Relaxed structures: Pm-3m NbO(110) on I-42d AgInS2(101)

3 cells of NbO(110) on 2 of AgInS2(101), with [1-10] along [010]; the film is strained by +0.4% and −1.3% in the plane and +0.7% along its normal. The learned potential PET-MAD placed the film on the substrate, for up to three pairs of terminations. DFT then relaxed up to 6 Å on each side of the interface, with the rest of the substrate held and the rest of the film rigid, and the same atoms of each slab alone.

The interface (20 Ag, 20 In, 36 Nb, 36 O and 40 S atoms), relaxed in r2SCAN+rVV10:
152
Lattice="5.8769 0 0 0 12.673 0 0 0 51.2" pbc="T T F"
S 1.857 1.02 6.692
S 4.795 7.356 6.692
Ag 3.044 5.902 7.307
Ag 0.106 12.238 7.307
Ag 0.291 2.361 8.045
Ag 3.229 8.698 8.045
S 1.327 4.72 8.424
S 4.266 11.057 8.424
In 2.853 0.431 8.831
In 5.792 6.768 8.831
S 4.291 2.314 9.634
S 1.353 8.65 9.634
In 2.939 4.29 10.28
In 0.001 10.626 10.28
S 4.428 6.169 10.844
S 1.49 12.505 10.844
Ag 0 1.772 11.56
Ag 2.938 8.108 11.56
S 1.529 3.696 12.211
S 4.468 10.033 12.211
Ag 0 5.621 12.862
Ag 2.938 11.958 12.862
S 4.408 1.238 13.566
S 1.469 7.574 13.566
In 2.938 3.134 14.164
In 0 9.471 14.164
S 4.348 5.059 14.815
S 1.409 11.396 14.815
In 0 0.647 15.466
In 2.938 6.984 15.466
S 1.469 2.544 16.063
S 4.408 8.881 16.063
Ag 0 4.497 16.767
Ag 2.938 10.833 16.767
S 4.468 0.085 17.418
S 1.529 6.422 17.418
Ag 2.938 2.01 18.069
Ag 0 8.347 18.069
S 4.408 3.963 18.773
S 1.469 10.299 18.773
In 2.938 5.86 19.371
In 0 12.196 19.371
S 1.409 1.448 20.021
S 4.348 7.785 20.021
In 0 3.373 20.672
In 2.938 9.709 20.672
S 1.469 5.27 21.27
S 4.408 11.606 21.27
Ag 2.938 0.886 21.974
Ag 0 7.222 21.974
S 4.468 2.811 22.625
S 1.529 9.147 22.625
Ag 2.938 4.735 23.276
Ag 0 11.072 23.276
S 1.469 0.352 23.98
S 4.408 6.688 23.98
In 0 2.248 24.577
In 2.938 8.585 24.577
S 1.409 4.173 25.228
S 4.348 10.51 25.228
In 0 6.098 25.879
In 2.938 12.435 25.879
S 4.33 1.75 26.432
S 1.495 7.955 26.523
Ag 5.752 9.774 27.266
Ag 2.578 3.415 27.412
S 1.232 11.952 27.55
S 4.501 5.247 27.812
Ag 0.341 1.596 28.219
Ag 3.048 7.118 28.506
S 3.991 9.458 29.074
S 4.289 0.423 29.628
In 2.387 11.341 29.667
In 0.131 5.051 29.766
S 1.573 3.003 29.869
S 1.13 7.225 30.168
In 5.427 10.879 30.452
In 4.14 1.888 31.661
S 4.693 4.342 31.83
Nb 1.171 2.812 32.445
O 1.555 4.901 32.447
O 1.321 0.583 32.47
O 1.482 9.077 32.49
Nb 1.397 11.186 32.531
Nb 1.496 7.001 32.578
S 3.771 11.167 32.699
Nb 2.98 4.717 33.782
Nb 2.804 0.585 33.863
O 0.092 6.956 33.926
O 0.028 2.725 34.038
Nb 2.846 9.106 33.955
O 0.118 11.117 34.075
O 4.468 0.628 35.321
Nb 1.576 2.759 35.342
O 4.493 4.832 35.319
Nb 4.508 6.94 35.349
O 4.491 9.056 35.322
Nb 4.478 2.724 35.45
O 1.578 4.832 35.43
Nb 1.57 6.894 35.396
Nb 1.566 11.182 35.444
Nb 4.483 11.198 35.367
O 1.538 0.629 35.464
O 1.545 9.039 35.479
Nb 0 0.604 36.89
O 2.97 2.708 36.92
Nb 0.01 4.835 36.884
O 3.006 6.934 36.9
Nb 5.875 9.039 36.89
O 3.008 11.16 36.928
O 1.508 0.611 38.386
O 4.446 0.615 38.388
Nb 1.49 2.722 38.366
Nb 4.446 2.727 38.393
O 1.508 4.835 38.386
O 4.446 4.839 38.388
Nb 1.49 6.946 38.366
Nb 4.446 6.951 38.393
O 1.508 9.059 38.386
O 4.446 9.064 38.388
Nb 1.49 11.171 38.366
Nb 4.446 11.176 38.393
Nb 2.944 0.591 39.874
O 0.075 2.72 39.897
Nb 2.944 4.816 39.874
O 0.075 6.944 39.897
Nb 2.944 9.04 39.874
O 0.075 11.169 39.897
O 4.532 0.61 41.229
O 4.532 4.835 41.229
O 4.532 9.059 41.229
Nb 1.574 2.731 41.442
Nb 4.509 2.723 41.414
Nb 4.509 6.947 41.414
Nb 1.574 6.955 41.442
Nb 1.574 11.179 41.442
Nb 4.509 11.171 41.414
O 1.658 0.619 41.565
O 1.658 4.843 41.565
O 1.658 9.068 41.565
Nb 5.825 0.6 42.734
Nb 5.825 4.824 42.734
Nb 5.825 9.049 42.734
O 3.008 2.723 42.904
O 3.008 6.948 42.904
O 3.008 11.172 42.904
Nb 4.567 2.725 44.064
Nb 4.567 6.95 44.064
Nb 4.567 11.174 44.064
O 4.814 0.61 44.488
O 4.814 4.835 44.488
O 4.814 9.059 44.488

The strained slab of Pm-3m NbO(110) alone (36 Nb and 36 O atoms), relaxed in r2SCAN+rVV10:
72
Lattice="5.8769 0 0 0 12.673 0 0 0 25.6" pbc="T T F"
O 1.395 0.601 6.731
O 1.395 4.825 6.731
O 1.395 9.05 6.731
Nb 1.198 2.713 7.108
Nb 1.198 6.938 7.108
Nb 1.198 11.162 7.108
O 5.527 2.712 8.277
O 5.527 6.936 8.277
O 5.527 11.161 8.277
Nb 2.475 0.6 8.452
Nb 2.475 4.824 8.452
Nb 2.475 9.048 8.452
O 4.112 0.604 9.703
Nb 4.048 2.715 9.743
O 4.112 4.828 9.703
Nb 4.048 6.94 9.743
O 4.112 9.052 9.703
Nb 4.048 11.164 9.743
Nb 1.125 2.714 9.78
Nb 1.126 6.938 9.78
Nb 1.126 11.163 9.78
O 1.074 0.602 9.881
O 1.074 4.826 9.881
O 1.074 9.051 9.881
Nb 5.432 0.596 11.332
O 2.542 2.708 11.309
Nb 5.432 4.82 11.332
O 2.542 6.932 11.309
Nb 5.432 9.044 11.332
O 2.542 11.156 11.309
O 1.053 0.602 12.798
O 3.991 0.606 12.801
Nb 1.034 2.714 12.779
Nb 3.991 2.719 12.806
O 1.053 4.827 12.798
O 3.991 4.831 12.801
Nb 1.034 6.938 12.779
Nb 3.991 6.943 12.806
O 1.053 9.051 12.798
O 3.991 9.055 12.801
Nb 1.034 11.162 12.779
Nb 3.991 11.167 12.806
Nb 2.489 0.583 14.286
O 5.497 2.712 14.309
Nb 2.489 4.807 14.286
O 5.497 6.936 14.309
Nb 2.489 9.031 14.286
O 5.497 11.16 14.309
O 4.077 0.602 15.642
O 4.077 4.826 15.642
O 4.077 9.05 15.642
Nb 4.053 2.714 15.827
Nb 4.053 6.938 15.827
Nb 4.053 11.163 15.827
Nb 1.119 2.722 15.855
Nb 1.119 6.946 15.855
Nb 1.119 11.171 15.855
O 1.203 0.61 15.978
O 1.203 4.835 15.978
O 1.203 9.059 15.978
Nb 5.37 0.591 17.146
Nb 5.37 4.816 17.146
Nb 5.37 9.04 17.146
O 2.553 2.715 17.317
O 2.553 6.939 17.317
O 2.553 11.163 17.317
Nb 4.112 2.717 18.477
Nb 4.112 6.941 18.477
Nb 4.112 11.165 18.477
O 4.359 0.602 18.901
O 4.359 4.826 18.901
O 4.359 9.05 18.901

The interface (20 Ag, 20 In, 36 Nb, 36 O and 40 S atoms), relaxed in r2SCAN+rVV10:
152
Lattice="5.8769 0 0 0 12.673 0 0 0 51.2" pbc="T T F"
S 1.343 4.84 6.769
S 4.282 11.176 6.769
S 4.412 2.443 7.675
S 1.473 8.779 7.675
In 3.315 0.31 7.972
In 0.377 6.646 7.972
In 2.949 4.234 8.487
In 0.01 10.57 8.487
S 4.25 6.24 9.282
S 1.311 12.576 9.282
Ag 5.675 1.953 9.792
Ag 2.737 8.29 9.792
S 1.563 3.679 10.503
S 4.501 10.016 10.503
Ag 0.02 5.591 11.122
Ag 2.958 11.927 11.122
S 4.408 1.238 11.874
S 1.469 7.574 11.874
In 2.938 3.134 12.472
In 0 9.471 12.472
S 4.348 5.059 13.123
S 1.409 11.396 13.123
In 0 0.647 13.773
In 2.938 6.984 13.773
S 1.469 2.544 14.371
S 4.408 8.881 14.371
Ag 0 4.497 15.075
Ag 2.938 10.833 15.075
S 4.468 0.085 15.726
S 1.529 6.422 15.726
Ag 2.938 2.01 16.377
Ag 0 8.347 16.377
S 4.408 3.963 17.081
S 1.469 10.299 17.081
In 2.938 5.86 17.678
In 0 12.196 17.678
S 1.409 1.448 18.329
S 4.348 7.785 18.329
In 0 3.373 18.98
In 2.938 9.709 18.98
S 1.469 5.27 19.578
S 4.408 11.606 19.578
Ag 2.938 0.886 20.282
Ag 0 7.222 20.282
S 4.468 2.811 20.933
S 1.529 9.147 20.933
Ag 2.938 4.735 21.584
Ag 0 11.072 21.584
S 1.469 0.352 22.288
S 4.408 6.688 22.288
In 0 2.248 22.885
In 2.938 8.585 22.885
S 1.409 4.173 23.536
S 4.348 10.51 23.536
In 0 6.098 24.187
In 2.938 12.435 24.187
S 4.408 1.658 24.785
S 1.469 7.995 24.785
Ag 2.938 3.611 25.489
Ag 0 9.948 25.489
S 4.468 5.536 26.139
S 1.529 11.872 26.139
Ag 3.407 7.785 26.297
Ag 0.023 1.107 26.806
S 1.27 3.26 27.249
S 4.488 9.364 27.817
In 2.927 11.278 28.108
In 5.799 5.015 28.33
S 4.189 0.661 28.595
In 2.778 2.623 29.113
Ag 3.255 7.346 29.098
S 3.873 4.724 29.787
S 0.961 6.818 29.917
S 1.367 10.87 29.969
S 0.646 2.35 30.436
In 5.375 9.002 30.413
Ag 5.379 12.664 30.817
Ag 4.486 2.321 32.147
Ag 4.392 10.691 32.306
O 1.653 8.697 32.441
O 1.753 0.279 32.5
Nb 1.784 2.382 32.543
O 1.72 4.476 32.466
Nb 1.64 6.561 32.464
Nb 1.625 10.881 32.468
S 4.062 6.576 32.596
Nb 3.236 0.174 33.813
Nb 3.114 8.628 33.813
Nb 3.174 4.551 33.867
O 0.446 2.362 33.974
O 0.453 6.559 34.011
O 0.42 10.795 34.013
O 4.827 0.238 35.291
Nb 4.828 2.355 35.341
O 4.815 4.47 35.279
Nb 4.804 6.597 35.333
O 4.799 8.697 35.274
O 1.916 0.239 35.434
Nb 1.914 2.335 35.398
O 1.889 4.46 35.429
Nb 1.91 6.582 35.403
O 1.875 8.695 35.416
Nb 1.913 10.817 35.377
Nb 4.813 10.794 35.379
Nb 0.341 0.233 36.849
O 3.345 2.356 36.891
Nb 0.331 4.459 36.853
O 3.344 6.572 36.893
Nb 0.336 8.675 36.854
O 3.332 10.778 36.898
Nb 1.832 2.353 38.34
Nb 1.832 6.577 38.34
Nb 1.832 10.801 38.34
O 1.85 0.241 38.359
O 4.788 0.245 38.361
Nb 4.789 2.358 38.366
O 1.85 4.466 38.359
O 4.788 4.47 38.361
Nb 4.789 6.582 38.366
O 1.85 8.69 38.359
O 4.788 8.694 38.361
Nb 4.789 10.806 38.366
Nb 3.286 0.222 39.847
Nb 3.286 4.446 39.847
Nb 3.286 8.67 39.847
O 0.417 2.351 39.87
O 0.417 6.575 39.87
O 0.417 10.799 39.87
O 4.874 0.241 41.202
O 4.874 4.465 41.202
O 4.874 8.689 41.202
Nb 1.917 2.361 41.415
Nb 4.851 2.353 41.387
Nb 1.917 6.585 41.415
Nb 4.851 6.577 41.387
Nb 1.917 10.81 41.415
Nb 4.851 10.802 41.387
O 2.001 0.249 41.538
O 2.001 4.474 41.538
O 2.001 8.698 41.538
Nb 0.29 0.231 42.707
Nb 0.29 4.455 42.707
Nb 0.29 8.679 42.707
O 3.35 2.354 42.877
O 3.35 6.578 42.877
O 3.35 10.803 42.877
Nb 4.909 2.356 44.037
Nb 4.909 6.58 44.037
Nb 4.909 10.805 44.037
O 5.156 0.241 44.461
O 5.156 4.465 44.461
O 5.156 8.689 44.461
